Relaxed structures from a DFT study of H on Se's site in free-standing monolayer PdSe2 (pentagonal)

They can include metastable forms and reference structures, such as a clean host or a free molecule. Learned potentials proposed many of the starting structures, and made any amorphous part.

A slab (HPd24Se47, charge -2, net moment 1 μB), relaxed in rev-vdW-DF2:
72
Lattice="17.0348 11.7633 0 -17.0348 11.7633 0 0 0 18" pbc="T T F"
Se -1.371 18.896 7.929
Se -14.191 10.262 8.231
Se -12.558 13.245 8.214
Se -1.197 1.38 8.264
Se 14.526 10.317 8.33
Se -2.867 16.045 8.263
Se -2.824 4.333 8.404
Se -6.916 7.272 8.433
Se 10.129 7.277 8.361
Se -8.521 10.216 8.372
Se -2.835 10.198 8.439
Se -1.238 13.122 8.413
Se -6.9 13.164 8.355
Se 10.132 13.157 8.444
Se -8.511 16.137 8.367
Se 8.506 16.112 8.437
Se 2.799 16.157 8.45
Se 4.368 19.092 8.354
Se 2.799 4.362 8.459
Se -1.213 7.279 8.463
Se 4.426 7.311 8.492
Se 2.817 10.239 8.55
Se 8.54 10.249 8.453
Se 4.404 13.191 8.499
Pd -3.502 18.293 8.933
Pd -14.769 12.487 9.035
Pd 2.08 18.46 9.029
Pd 5.057 3.673 9.124
Pd 10.813 9.521 9.077
Pd -12.001 9.557 9.088
Pd -9.14 12.47 9.087
Pd 13.632 12.464 9.093
Pd -6.3 15.407 9.137
Pd -0.647 15.398 9.093
Pd -0.208 22.795 9.104
Pd -0.606 3.603 9.16
Pd -9.159 6.597 9.174
Pd -3.445 6.568 9.196
Pd 7.904 6.6 9.171
Pd -6.306 9.519 9.178
Pd -3.474 12.438 9.169
Pd 7.905 12.478 9.227
Pd 5.027 15.441 9.213
Pd 10.742 15.396 9.19
Pd 2.21 6.587 9.268
Pd -0.624 9.516 9.262
Pd 5.062 9.541 9.262
Pd 2.184 12.491 9.283
Se -0.178 17.743 9.645
Se 1.368 20.793 9.644
Se -3.916 20.574 9.67
Se -11.401 11.816 9.791
Se -4.051 2.915 9.92
Se 1.583 2.873 9.946
Se -9.784 8.844 9.907
Se 11.448 11.719 9.898
Se -5.704 11.764 9.925
Se -9.755 14.702 9.861
Se -4.072 14.697 9.889
Se -5.67 17.65 9.9
Se 5.62 17.703 9.906
Se -0.01 5.831 9.994
Se -5.668 5.86 9.957
Se 5.69 5.88 9.974
Se -4.087 8.808 9.968
Se 7.309 8.828 9.973
Se -0.045 11.771 10.024
Se 5.685 11.784 10.011
H -16.097 11.961 9.95
Se 7.264 14.729 9.973
Se 1.544 14.761 9.972
Se 1.585 8.812 10.071
